Relaxed structures from a DFT study of Al(CH3CH(CH2)CH3)2(acac) adsorbed on Al/Rh-terminated RhAl(110)

They can include metastable forms and reference structures, such as a clean host or a free molecule. Learned potentials proposed many of the starting structures, and made any amorphous part.

A slab (Al57C13H25O2Rh56), relaxed in rev-vdW-DF2 with the first 56 atoms held:
153
Lattice="14.6469 0 0 -4.8823 12.0831 0 0 0 27.5" pbc="T T F"
Al 3.662 0 6
Al 10.985 0 6
Rh 1.221 0.863 6
Rh 8.544 0.863 6
Al 6.103 1.726 6
Al 13.426 1.726 6
Rh 3.662 2.589 6
Rh 10.985 2.589 6
Al 1.221 3.452 6
Al 8.544 3.452 6
Rh -1.221 4.315 6
Rh 6.103 4.315 6
Al 3.662 5.178 6
Al 10.985 5.178 6
Rh 1.221 6.042 6
Rh 8.544 6.042 6
Al -1.221 6.905 6
Al 6.103 6.905 6
Rh 3.662 7.768 6
Rh 10.985 7.768 6
Al 1.221 8.631 6
Al 8.544 8.631 6
Rh -1.221 9.494 6
Rh 6.103 9.494 6
Al -3.662 10.357 6
Al 3.662 10.357 6
Rh 1.221 11.22 6
Rh 8.544 11.22 6
Al 0 0 8.114
Al 7.323 0 8.114
Rh 4.882 0.863 8.114
Rh 12.206 0.863 8.114
Al 2.441 1.726 8.114
Al 9.765 1.726 8.114
Rh 0 2.589 8.114
Rh 7.323 2.589 8.114
Al 4.882 3.452 8.114
Al 12.206 3.452 8.114
Rh 2.441 4.315 8.114
Rh 9.765 4.315 8.114
Al 0 5.178 8.114
Al 7.323 5.178 8.114
Rh -2.441 6.042 8.114
Rh 4.882 6.042 8.114
Al 2.441 6.905 8.114
Al 9.765 6.905 8.114
Rh 0 7.768 8.114
Rh 7.323 7.768 8.114
Al -2.441 8.631 8.114
Al 4.882 8.631 8.114
Rh 2.441 9.494 8.114
Rh 9.765 9.494 8.114
Al 0 10.357 8.114
Al 7.323 10.357 8.114
Rh -2.441 11.22 8.114
Rh 4.882 11.22 8.114
Rh 1.215 0.854 10.177
Rh 8.544 0.851 10.212
Al 6.103 1.729 10.234
Al 13.418 1.715 10.237
Rh 3.654 2.584 10.17
Rh 10.989 2.581 10.179
Al 1.207 3.443 10.227
Al 8.558 3.464 10.22
Rh -1.225 4.307 10.178
Rh 6.106 4.325 10.153
Al 3.662 5.177 10.219
Al 10.989 5.18 10.235
Rh 1.216 6.034 10.172
Rh 8.554 6.046 10.174
Al -1.228 6.903 10.234
Al 6.116 6.908 10.224
Rh 3.658 7.781 10.16
Rh 10.989 7.771 10.184
Al 1.211 8.627 10.239
Al 8.547 8.637 10.232
Rh -1.207 9.498 10.204
Rh 6.095 9.523 10.185
Al -3.66 10.352 10.24
Rh 8.539 11.221 10.185
Al 3.652 10.356 10.27
Rh 1.235 11.207 10.291
Al -1.212 12.076 10.253
Al 6.091 12.078 10.269
Rh -0.019 2.572 12.24
Rh 7.335 2.685 12.208
Rh 2.428 4.289 12.226
Rh 9.78 4.327 12.24
Rh -2.44 6.036 12.242
Rh 4.906 6.026 12.221
Rh -0.005 7.741 12.227
Rh 7.35 7.774 12.235
Rh 9.761 9.491 12.246
Rh -2.437 11.202 12.249
Rh 12.192 0.85 12.26
Rh 4.851 0.923 12.271
Al 4.874 3.497 12.31
Al 2.478 6.811 12.34
Al 4.954 8.551 12.349
Al 2.39 1.714 12.377
Al 9.782 1.739 12.379
Al 12.195 3.453 12.428
Al -0.013 5.149 12.401
Al 7.352 5.23 12.416
Al 9.783 6.906 12.44
Al -2.445 8.623 12.419
Rh 2.501 9.296 12.37
Al 7.31 10.355 12.429
Rh 4.778 11.124 12.381
Al 9.763 12.063 12.419
Al 7.317 0.156 12.467
Al 0.019 10.376 12.629
H 4.76 1.601 14.193
O 7.558 0.077 14.338
C 3.747 11.169 14.346
C 1.775 9.409 14.414
C 3.155 9.814 14.439
O 0.699 10.368 14.446
H 0.449 7.722 14.748
H 6.655 3.219 14.815
H 3.832 9.062 14.863
H 4.056 3.994 15
H 10.109 0.407 15.217
H 2.164 7.401 15.151
C 1.371 8.164 15.168
C 4.794 1.222 15.272
H 5.58 10.762 15.431
C 4.775 11.51 15.413
H 3.763 0.866 15.455
Al 1.209 11.839 15.465
C 6.513 2.988 15.891
C 4.053 3.56 16.015
H 7.293 2.257 16.163
C 5.103 2.454 16.151
H 3.039 3.173 16.201
H 1.16 8.431 16.219
H 4.296 11.534 16.408
H 6.709 3.914 16.454
H 4.245 4.383 16.723
H 5.074 2.1 17.2
H 2.526 10.427 17.155
C 1.733 11.191 17.263
H 0.06 9.834 17.54
H 3.964 0.029 17.703
H 2.211 12.013 17.833
C 0.606 10.593 18.135
C -0.415 11.65 18.565
H 4.962 0.369 19.137
H 1.883 9.088 19.077
H -1.193 11.211 19.208
C 1.179 9.883 19.367
H 0.385 9.43 19.981
H 1.729 10.6 19.998

A slab (Al57C13H25O2Rh56), relaxed in rev-vdW-DF2 with the first 56 atoms held:
153
Lattice="14.6469 0 0 -4.8823 12.0831 0 0 0 27.5" pbc="T T F"
Al 3.662 0 6
Al 10.985 0 6
Rh 1.221 0.863 6
Rh 8.544 0.863 6
Al 6.103 1.726 6
Al 13.426 1.726 6
Rh 3.662 2.589 6
Rh 10.985 2.589 6
Al 1.221 3.452 6
Al 8.544 3.452 6
Rh -1.221 4.315 6
Rh 6.103 4.315 6
Al 3.662 5.178 6
Al 10.985 5.178 6
Rh 1.221 6.042 6
Rh 8.544 6.042 6
Al -1.221 6.905 6
Al 6.103 6.905 6
Rh 3.662 7.768 6
Rh 10.985 7.768 6
Al 1.221 8.631 6
Al 8.544 8.631 6
Rh -1.221 9.494 6
Rh 6.103 9.494 6
Al -3.662 10.357 6
Al 3.662 10.357 6
Rh 1.221 11.22 6
Rh 8.544 11.22 6
Al 0 0 8.114
Al 7.323 0 8.114
Rh 4.882 0.863 8.114
Rh 12.206 0.863 8.114
Al 2.441 1.726 8.114
Al 9.765 1.726 8.114
Rh 0 2.589 8.114
Rh 7.323 2.589 8.114
Al 4.882 3.452 8.114
Al 12.206 3.452 8.114
Rh 2.441 4.315 8.114
Rh 9.765 4.315 8.114
Al 0 5.178 8.114
Al 7.323 5.178 8.114
Rh -2.441 6.042 8.114
Rh 4.882 6.042 8.114
Al 2.441 6.905 8.114
Al 9.765 6.905 8.114
Rh 0 7.768 8.114
Rh 7.323 7.768 8.114
Al -2.441 8.631 8.114
Al 4.882 8.631 8.114
Rh 2.441 9.494 8.114
Rh 9.765 9.494 8.114
Al 0 10.357 8.114
Al 7.323 10.357 8.114
Rh -2.441 11.22 8.114
Rh 4.882 11.22 8.114
Al 3.662 0.002 10.22
Rh 1.202 0.878 10.172
Rh 8.546 0.857 10.182
Al 6.116 1.719 10.226
Al 13.42 1.731 10.248
Rh 3.664 2.594 10.168
Rh 10.988 2.586 10.183
Al 8.55 3.448 10.238
Al 1.215 3.465 10.246
Rh -1.207 4.321 10.211
Rh 6.121 4.302 10.161
Al 3.668 5.175 10.24
Al 10.983 5.173 10.232
Rh 8.548 6.04 10.177
Al -1.229 6.901 10.241
Al 6.117 6.908 10.214
Rh 3.649 7.773 10.207
Rh 10.975 7.771 10.176
Al 8.536 8.632 10.233
Rh -1.215 9.487 10.163
Rh 6.095 9.498 10.179
Al -3.676 10.365 10.225
Rh 1.244 11.2 10.183
Rh 8.532 11.223 10.177
Al 6.093 12.079 10.238
Rh 1.213 6.061 10.291
Al 1.213 8.623 10.269
Al 3.652 10.348 10.266
Rh 4.893 0.883 12.223
Rh 12.185 0.852 12.247
Rh 7.337 2.577 12.245
Rh 9.769 4.313 12.244
Rh 4.979 6.022 12.199
Rh 12.179 6.043 12.225
Rh 7.324 7.769 12.239
Rh 9.737 9.503 12.239
Rh -2.476 11.243 12.222
Al 2.459 1.685 12.315
Rh -0.008 2.6 12.275
Rh 2.471 4.261 12.274
Al -0.067 10.454 12.345
Rh 4.865 11.214 12.257
Al 9.759 1.728 12.428
Al 4.939 3.449 12.359
Al 12.195 3.449 12.405
Al 7.367 5.165 12.432
Al 9.739 6.909 12.411
Rh -0.171 7.903 12.374
Al 4.893 8.647 12.382
Al -2.525 8.691 12.355
Rh 2.315 9.434 12.376
Al 7.305 10.347 12.428
Al 2.434 12.069 12.428
Al 9.735 12.076 12.4
Al 2.6 6.848 12.452
Al 0.024 5.228 12.6
H 2.653 3.616 14.132
O 2.628 7.112 14.321
C 2.036 8.451 14.336
O 0.279 5.845 14.429
C -0.277 7.172 14.418
C 0.561 8.338 14.437
H 0.414 2.505 14.528
H -2.297 6.467 14.783
H 0.082 9.225 14.868
H 2.698 1.151 15.028
C 2.653 4.022 15.205
C -1.57 7.187 15.199
H -2.032 8.186 15.207
H 3.768 9.388 15.24
H 3.732 4.038 15.448
Al 1.859 5.814 15.416
C 2.686 9.313 15.405
H 2.268 10.329 15.388
C 0.476 2.752 15.621
H -0.129 3.658 15.777
C 2.683 1.6 16.036
C 1.936 2.936 16.041
H -0.003 1.917 16.155
H -1.361 6.886 16.242
H 3.73 1.728 16.351
H 2.509 8.879 16.405
H 2.204 0.87 16.709
H 1.923 3.304 17.086
C 1.495 6.478 17.245
H 0.9 7.409 17.18
H 3.807 4.903 17.669
H 0.814 5.749 17.733
H 3.43 7.365 17.679
C 2.69 6.72 18.193
C 3.406 5.416 18.556
H 2.712 4.723 19.061
H 4.247 5.602 19.241
H 1.777 8.416 19.226
C 2.252 7.453 19.465
H 1.515 6.848 20.02
H 3.103 7.649 20.136

A slab (Al57C13H25O2Rh56), relaxed in rev-vdW-DF2 with the first 56 atoms held:
153
Lattice="14.6469 0 0 -4.8823 12.0831 0 0 0 27.5" pbc="T T F"
Al 3.662 0 6
Al 10.985 0 6
Rh 1.221 0.863 6
Rh 8.544 0.863 6
Al 6.103 1.726 6
Al 13.426 1.726 6
Rh 3.662 2.589 6
Rh 10.985 2.589 6
Al 1.221 3.452 6
Al 8.544 3.452 6
Rh -1.221 4.315 6
Rh 6.103 4.315 6
Al 3.662 5.178 6
Al 10.985 5.178 6
Rh 1.221 6.042 6
Rh 8.544 6.042 6
Al -1.221 6.905 6
Al 6.103 6.905 6
Rh 3.662 7.768 6
Rh 10.985 7.768 6
Al 1.221 8.631 6
Al 8.544 8.631 6
Rh -1.221 9.494 6
Rh 6.103 9.494 6
Al -3.662 10.357 6
Al 3.662 10.357 6
Rh 1.221 11.22 6
Rh 8.544 11.22 6
Al 0 0 8.114
Al 7.323 0 8.114
Rh 4.882 0.863 8.114
Rh 12.206 0.863 8.114
Al 2.441 1.726 8.114
Al 9.765 1.726 8.114
Rh 0 2.589 8.114
Rh 7.323 2.589 8.114
Al 4.882 3.452 8.114
Al 12.206 3.452 8.114
Rh 2.441 4.315 8.114
Rh 9.765 4.315 8.114
Al 0 5.178 8.114
Al 7.323 5.178 8.114
Rh -2.441 6.042 8.114
Rh 4.882 6.042 8.114
Al 2.441 6.905 8.114
Al 9.765 6.905 8.114
Rh 0 7.768 8.114
Rh 7.323 7.768 8.114
Al -2.441 8.631 8.114
Al 4.882 8.631 8.114
Rh 2.441 9.494 8.114
Rh 9.765 9.494 8.114
Al 0 10.357 8.114
Al 7.323 10.357 8.114
Rh -2.441 11.22 8.114
Rh 4.882 11.22 8.114
Al 3.649 0.012 10.228
Rh 8.564 0.843 10.186
Rh 1.21 0.866 10.178
Al 6.098 1.73 10.225
Al 13.418 1.724 10.241
Rh 3.65 2.599 10.17
Rh 10.987 2.582 10.185
Al 8.554 3.441 10.228
Al 1.214 3.456 10.238
Rh -1.219 4.314 10.184
Rh 6.104 4.314 10.166
Al 3.652 5.186 10.239
Al 10.995 5.173 10.236
Rh 8.562 6.033 10.163
Rh 1.228 6.052 10.201
Al -1.219 6.9 10.233
Al 6.111 6.905 10.226
Rh 10.991 7.769 10.174
Al 1.214 8.624 10.239
Al 8.557 8.636 10.221
Rh -1.228 9.497 10.175
Rh 6.093 9.497 10.216
Al -3.667 10.362 10.232
Rh 1.227 11.213 10.166
Rh 8.536 11.225 10.181
Rh 3.652 7.787 10.282
Al 3.655 10.348 10.272
Al 6.091 12.075 10.268
Rh 4.851 0.889 12.231
Rh -0.012 2.586 12.245
Rh 7.323 2.601 12.232
Rh 2.426 4.323 12.245
Rh 9.78 4.305 12.241
Rh -2.43 6.039 12.243
Rh 4.919 6.001 12.24
Rh 7.41 7.739 12.215
Rh -0.019 7.768 12.229
Rh 9.771 9.503 12.238
Rh -2.465 11.233 12.239
Rh 12.188 0.858 12.26
Al 7.372 5.149 12.325
Al -0.076 10.42 12.348
Al 14.636 0.002 12.429
Al 7.254 0.084 12.35
Al 2.417 1.734 12.424
Al 9.752 1.712 12.429
Al 4.875 3.426 12.373
Al 12.208 3.457 12.428
Al 0.004 5.175 12.421
Al 9.82 6.891 12.395
Al -2.456 8.639 12.403
Rh 2.282 9.603 12.374
Al 7.333 10.376 12.376
Rh 4.751 11.161 12.383
Al 5.018 8.58 12.466
Al 2.475 6.915 12.634
H 5.316 5.743 14.093
O 5.046 8.847 14.34
C 4.449 10.18 14.349
C 2.16 8.866 14.422
C 2.976 10.049 14.445
H 7.463 7.409 14.492
O 2.734 7.543 14.459
H 0.136 8.141 14.732
H 2.477 10.929 14.869
H 7.233 4.945 15.116
H 0.371 9.869 15.14
C 5.278 5.875 15.236
C 0.843 8.876 15.161
H 6.169 11.138 15.255
C 5.089 11.041 15.425
H 4.653 12.049 15.426
H 4.681 4.997 15.549
C 7.527 7.028 15.541
Al 4.294 7.568 15.488
C 6.732 5.737 15.718
H 8.597 6.885 15.763
H 7.143 7.833 16.191
H 1.018 8.588 16.212
H 4.925 10.588 16.42
H 2.198 6.041 16.844
C 6.793 5.271 17.177
H 6.241 4.33 17.317
C 3.916 8.213 17.32
H 3.162 9.025 17.334
H 7.836 5.107 17.486
H 4.839 8.676 17.72
H 6.358 6.026 17.851
C 2.153 6.446 17.869
H 1.327 7.176 17.899
H 4.242 6.311 18.294
C 3.469 7.102 18.296
H 1.884 5.619 18.543
C 3.357 7.628 19.731
H 2.594 8.42 19.79
H 4.311 8.057 20.072
H 3.071 6.83 20.435

A slab (Al57C13H25O2Rh56), relaxed in rev-vdW-DF2 with the first 56 atoms held:
153
Lattice="14.6469 0 0 -4.8823 12.0831 0 0 0 27.5" pbc="T T F"
Al 3.662 0 6
Al 10.985 0 6
Rh 1.221 0.863 6
Rh 8.544 0.863 6
Al 6.103 1.726 6
Al 13.426 1.726 6
Rh 3.662 2.589 6
Rh 10.985 2.589 6
Al 1.221 3.452 6
Al 8.544 3.452 6
Rh -1.221 4.315 6
Rh 6.103 4.315 6
Al 3.662 5.178 6
Al 10.985 5.178 6
Rh 1.221 6.042 6
Rh 8.544 6.042 6
Al -1.221 6.905 6
Al 6.103 6.905 6
Rh 3.662 7.768 6
Rh 10.985 7.768 6
Al 1.221 8.631 6
Al 8.544 8.631 6
Rh -1.221 9.494 6
Rh 6.103 9.494 6
Al -3.662 10.357 6
Al 3.662 10.357 6
Rh 1.221 11.22 6
Rh 8.544 11.22 6
Al 0 0 8.114
Al 7.323 0 8.114
Rh 4.882 0.863 8.114
Rh 12.206 0.863 8.114
Al 2.441 1.726 8.114
Al 9.765 1.726 8.114
Rh 0 2.589 8.114
Rh 7.323 2.589 8.114
Al 4.882 3.452 8.114
Al 12.206 3.452 8.114
Rh 2.441 4.315 8.114
Rh 9.765 4.315 8.114
Al 0 5.178 8.114
Al 7.323 5.178 8.114
Rh -2.441 6.042 8.114
Rh 4.882 6.042 8.114
Al 2.441 6.905 8.114
Al 9.765 6.905 8.114
Rh 0 7.768 8.114
Rh 7.323 7.768 8.114
Al -2.441 8.631 8.114
Al 4.882 8.631 8.114
Rh 2.441 9.494 8.114
Rh 9.765 9.494 8.114
Al 0 10.357 8.114
Al 7.323 10.357 8.114
Rh -2.441 11.22 8.114
Rh 4.882 11.22 8.114
Rh 1.221 0.864 10.182
Rh 8.536 0.875 10.175
Al 13.423 1.727 10.234
Rh 3.659 2.592 10.189
Rh 10.976 2.617 10.174
Al 1.216 3.448 10.249
Rh -1.223 4.315 10.181
Rh 6.122 4.308 10.226
Al 3.664 5.171 10.239
Rh 1.221 6.03 10.185
Rh 8.544 6.025 10.207
Al -1.227 6.9 10.237
Al 6.11 6.907 10.245
Rh 3.666 7.758 10.181
Rh 10.989 7.763 10.179
Al 1.215 8.634 10.233
Al 8.55 8.635 10.223
Rh -1.223 9.491 10.18
Rh 6.099 9.5 10.163
Al -3.662 10.357 10.239
Al 3.662 10.358 10.228
Rh 1.215 11.224 10.178
Rh 8.55 11.221 10.177
Al -1.225 12.078 10.237
Al 6.112 12.08 10.229
Al 6.105 1.723 10.259
Al 8.537 3.453 10.275
Al 10.985 5.184 10.252
Rh 4.868 0.847 12.249
Rh 12.216 0.864 12.237
Rh -0.013 2.579 12.248
Rh -0.011 7.76 12.236
Rh 7.332 7.826 12.213
Rh 2.44 9.499 12.234
Rh 9.766 9.496 12.241
Rh -2.442 11.213 12.246
Rh 4.881 11.216 12.231
Al 9.809 1.665 12.324
Rh 2.44 4.309 12.27
Rh 4.861 6.044 12.273
Rh 12.2 6.037 12.255
Al 2.414 6.934 12.35
Al 2.423 1.704 12.411
Rh 7.365 2.58 12.372
Al 4.91 3.417 12.35
Al 12.191 3.448 12.42
Rh 9.719 4.253 12.353
Al -0.017 5.167 12.401
Al 9.774 6.909 12.384
Al -2.453 8.631 12.424
Al 4.885 8.657 12.376
Al -0.005 10.342 12.416
Al 7.327 10.383 12.427
Al 2.449 12.077 12.372
Al 9.766 12.073 12.434
Al 7.326 5.278 12.566
H 4.668 5.83 14.171
C 8.854 4.254 14.356
O 7.744 5.216 14.41
C 8.309 2.864 14.469
H 2.648 4.503 14.525
H 9.094 2.108 14.622
H 2.172 7.028 14.984
H 7.582 0.378 15.132
C 7.112 2.506 15.166
H 10.298 5.621 15.235
H 5.841 0.776 15.316
H 10.752 3.903 15.332
C 4.874 6.097 15.271
H 5.053 7.187 15.296
C 9.91 4.606 15.393
C 6.864 1.082 15.577
H 3.712 3.591 15.64
C 2.987 4.418 15.593
O 6.271 3.358 15.674
Al 6.537 5.165 15.825
C 3.588 5.748 16.046
C 2.54 6.861 16.012
H 2.097 4.145 16.18
H 9.482 4.54 16.408
H 2.956 7.817 16.366
H 1.663 6.611 16.631
H 6.952 1.033 16.676
H 3.882 5.616 17.109
H 8.255 6.137 17.489
C 7.221 5.76 17.596
H 7.921 3.031 17.841
H 6.619 6.664 17.819
H 5.394 3.667 18.2
H 9.169 4.018 18.641
C 8.132 3.658 18.722
C 7.143 4.822 18.819
C 5.721 4.3 19.043
H 5.004 5.129 19.146
H 8.073 3.012 19.611
H 7.42 5.404 19.719
H 5.658 3.69 19.958
